Relaxed structures: P4/nmm HfSiS(001) on Fm-3m Au(111)

8 cells of HfSiS(001) on 14 of Au(111), with [110] along [1-21]; the film is strained by +2.4% and +1.3% in the plane and −1.0% along its normal. The learned potential PET-MAD placed the film on the substrate, for up to three pairs of terminations. DFT then relaxed up to 6 Å on each side of the interface, with the rest of the substrate held and the rest of the film rigid, and the same atoms of each slab alone.

The interface (70 Au, 32 Hf, 32 S and 32 Si atoms), relaxed in r2SCAN+rVV10:
166
Lattice="0 5.0357 0 -20.3515 0 0 0 0 40.32" pbc="T T F"
Au -17.443 1.676 7.174
Au -14.535 1.676 7.174
Au -11.628 1.676 7.174
Au -8.721 1.676 7.174
Au -5.813 1.676 7.174
Au -2.906 1.676 7.174
Au 0.001 1.676 7.174
Au -18.896 4.194 7.174
Au -15.989 4.194 7.174
Au -13.082 4.194 7.174
Au -10.174 4.194 7.174
Au -7.267 4.194 7.174
Au -4.359 4.194 7.174
Au -1.452 4.194 7.174
Au -18.898 2.514 9.601
Au -15.99 2.514 9.601
Au -13.083 2.514 9.601
Au -10.176 2.514 9.601
Au -7.268 2.514 9.601
Au -4.361 2.514 9.601
Au -1.454 2.514 9.601
Au -17.444 5.032 9.601
Au -14.537 5.032 9.601
Au -11.629 5.032 9.601
Au -8.722 5.032 9.601
Au -5.815 5.032 9.601
Au -2.907 5.032 9.601
Au 0 5.032 9.601
Au -18.898 0.839 11.973
Au -15.99 0.839 11.973
Au -13.083 0.839 11.973
Au -10.176 0.839 11.973
Au -7.268 0.839 11.973
Au -4.361 0.839 11.973
Au -1.454 0.839 11.973
Au -17.444 3.357 11.973
Au -14.537 3.357 11.973
Au -11.629 3.357 11.973
Au -8.722 3.357 11.973
Au -5.815 3.357 11.973
Au -2.907 3.357 11.973
Au 0 3.357 11.973
Au -20.342 1.67 14.321
Au -17.434 1.665 14.33
Au -14.524 1.669 14.317
Au -11.64 1.668 14.317
Au -8.729 1.665 14.329
Au -5.822 1.67 14.321
Au -18.912 4.187 14.316
Au -15.999 4.187 14.346
Au -13.082 4.189 14.324
Au -10.166 4.187 14.347
Au -7.252 4.187 14.316
Au -4.361 4.185 14.322
Au -1.452 4.185 14.322
Au -2.907 1.675 14.36
Au -18.845 2.484 16.706
Au -15.961 2.471 16.684
Au -13.08 2.485 16.717
Au -10.199 2.469 16.683
Au -7.316 2.483 16.705
Au -4.363 2.477 16.715
Au -1.448 2.477 16.715
Au -17.469 4.994 16.697
Au -14.57 4.999 16.711
Au -11.593 4.998 16.713
Au -8.693 4.992 16.698
Au -5.783 5.002 16.712
Au -2.904 4.984 16.678
Au -0.026 5.003 16.712
S -5.415 2.492 19.149
S -0.379 2.492 19.148
S -13.072 5.01 19.142
S -15.633 2.491 19.174
S -10.514 2.49 19.175
S -18.134 5.009 19.164
S -8.012 5.009 19.163
S -2.898 5.008 19.177
Hf -13.073 2.492 20.043
Hf -5.441 5.009 20.046
Hf -0.354 5.009 20.046
Hf -18.162 2.491 20.053
Hf -7.984 2.491 20.053
Hf -2.897 2.491 20.067
Hf -15.615 5.009 20.062
Hf -10.531 5.009 20.062
Si -19.434 1.233 22.158
Si -16.89 1.233 22.168
Si -14.344 1.232 22.162
Si -11.803 1.232 22.162
Si -9.256 1.233 22.168
Si -6.713 1.233 22.158
Si -4.17 1.233 22.167
Si -1.624 1.233 22.167
Si -19.434 3.75 22.158
Si -6.712 3.75 22.158
Si -16.89 3.751 22.168
Si -14.344 3.751 22.162
Si -11.802 3.751 22.162
Si -9.257 3.751 22.168
Si -4.171 3.751 22.167
Si -1.624 3.751 22.167
Hf -15.617 2.491 24.304
Hf -10.529 2.491 24.304
Hf -5.441 2.491 24.304
Hf -0.353 2.491 24.304
Hf -18.161 5.009 24.304
Hf -13.073 5.009 24.304
Hf -7.985 5.009 24.304
Hf -2.897 5.009 24.304
S -18.161 2.491 25.171
S -13.073 2.491 25.171
S -7.985 2.491 25.171
S -2.897 2.491 25.171
S -15.617 5.009 25.171
S -10.529 5.009 25.171
S -5.441 5.009 25.171
S -0.354 5.009 25.171
S -15.616 2.49 27.083
S -10.528 2.49 27.083
S -5.44 2.49 27.083
S -0.352 2.49 27.083
S -18.16 5.008 27.083
S -13.072 5.008 27.083
S -7.984 5.008 27.083
S -2.896 5.008 27.083
Hf -18.16 2.49 27.95
Hf -13.072 2.49 27.95
Hf -7.984 2.49 27.95
Hf -2.896 2.49 27.95
Hf -15.616 5.008 27.95
Hf -10.528 5.008 27.95
Hf -5.44 5.008 27.95
Hf -0.352 5.008 27.95
Si -19.433 1.233 30.064
Si -16.888 1.232 30.065
Si -14.345 1.233 30.064
Si -11.8 1.232 30.065
Si -9.257 1.233 30.064
Si -6.713 1.232 30.065
Si -4.169 1.233 30.064
Si -1.625 1.232 30.065
Si -19.432 3.75 30.065
Si -16.889 3.751 30.064
Si -14.344 3.75 30.065
Si -11.801 3.751 30.064
Si -9.256 3.75 30.065
Si -6.713 3.751 30.064
Si -4.168 3.75 30.065
Si -1.625 3.751 30.064
Hf -15.616 2.492 32.172
Hf -10.528 2.492 32.172
Hf -5.441 2.492 32.172
Hf -0.353 2.492 32.172
Hf -18.16 5.01 32.172
Hf -13.072 5.01 32.172
Hf -7.984 5.01 32.172
Hf -2.897 5.01 32.172
S -18.161 2.491 33.124
S -13.074 2.491 33.124
S -7.986 2.491 33.124
S -2.898 2.491 33.124
S -15.618 5.009 33.124
S -10.53 5.009 33.124
S -5.442 5.009 33.124
S -0.354 5.009 33.124

The strained slab of P4/nmm HfSiS(001) alone (32 Hf, 32 S and 32 Si atoms), relaxed in r2SCAN+rVV10:
96
Lattice="0 5.0357 0 -20.3515 0 0 0 0 28" pbc="T T F"
S -15.617 2.495 6.953
S -10.529 2.495 6.953
S -5.442 2.495 6.953
S -0.354 2.495 6.953
S -18.161 5.013 6.953
S -13.073 5.013 6.953
S -7.986 5.013 6.953
S -2.898 5.013 6.953
Hf -18.161 2.495 7.925
Hf -13.073 2.495 7.925
Hf -7.985 2.495 7.925
Hf -2.897 2.495 7.925
Hf -15.617 5.013 7.925
Hf -10.529 5.013 7.925
Hf -5.441 5.013 7.925
Hf -0.353 5.013 7.925
Si -19.433 1.236 10.037
Si -16.889 1.236 10.037
Si -14.345 1.236 10.037
Si -11.801 1.236 10.037
Si -9.257 1.236 10.037
Si -6.713 1.236 10.037
Si -4.169 1.236 10.037
Si -1.625 1.236 10.037
Si -19.433 3.754 10.037
Si -16.889 3.754 10.037
Si -14.345 3.754 10.037
Si -11.801 3.754 10.037
Si -9.257 3.754 10.037
Si -6.713 3.754 10.037
Si -4.169 3.754 10.037
Si -1.625 3.754 10.037
Hf -15.617 2.495 12.177
Hf -10.529 2.495 12.177
Hf -5.441 2.495 12.177
Hf -0.353 2.495 12.177
Hf -18.161 5.012 12.177
Hf -13.073 5.012 12.177
Hf -7.985 5.012 12.177
Hf -2.897 5.012 12.177
S -18.161 2.494 13.044
S -13.073 2.494 13.044
S -7.985 2.494 13.044
S -2.897 2.494 13.044
S -15.617 5.012 13.044
S -10.529 5.012 13.044
S -5.441 5.012 13.044
S -0.353 5.012 13.044
S -15.616 2.494 14.956
S -10.528 2.494 14.956
S -5.44 2.494 14.956
S -0.352 2.494 14.956
S -18.16 5.012 14.956
S -13.072 5.012 14.956
S -7.984 5.012 14.956
S -2.896 5.012 14.956
Hf -18.16 2.494 15.823
Hf -13.072 2.494 15.823
Hf -7.984 2.494 15.823
Hf -2.896 2.494 15.823
Hf -15.616 5.011 15.823
Hf -10.528 5.011 15.823
Hf -5.44 5.011 15.823
Hf -0.352 5.011 15.823
Si -19.433 1.237 17.938
Si -16.888 1.236 17.938
Si -14.345 1.237 17.938
Si -11.8 1.236 17.938
Si -9.257 1.237 17.938
Si -6.712 1.236 17.938
Si -4.169 1.237 17.938
Si -1.625 1.236 17.938
Si -19.432 3.754 17.938
Si -16.889 3.755 17.938
Si -14.344 3.754 17.938
Si -11.801 3.755 17.938
Si -9.256 3.754 17.938
Si -6.713 3.755 17.938
Si -4.168 3.754 17.938
Si -1.625 3.755 17.938
Hf -15.616 2.495 20.046
Hf -10.528 2.495 20.046
Hf -5.44 2.495 20.046
Hf -0.352 2.495 20.046
Hf -18.16 5.013 20.046
Hf -13.072 5.013 20.046
Hf -7.984 5.013 20.046
Hf -2.896 5.013 20.046
S -18.161 2.495 20.997
S -13.073 2.495 20.997
S -7.986 2.495 20.997
S -2.898 2.495 20.997
S -15.617 5.012 20.997
S -10.53 5.012 20.997
S -5.442 5.012 20.997
S -0.354 5.012 20.997
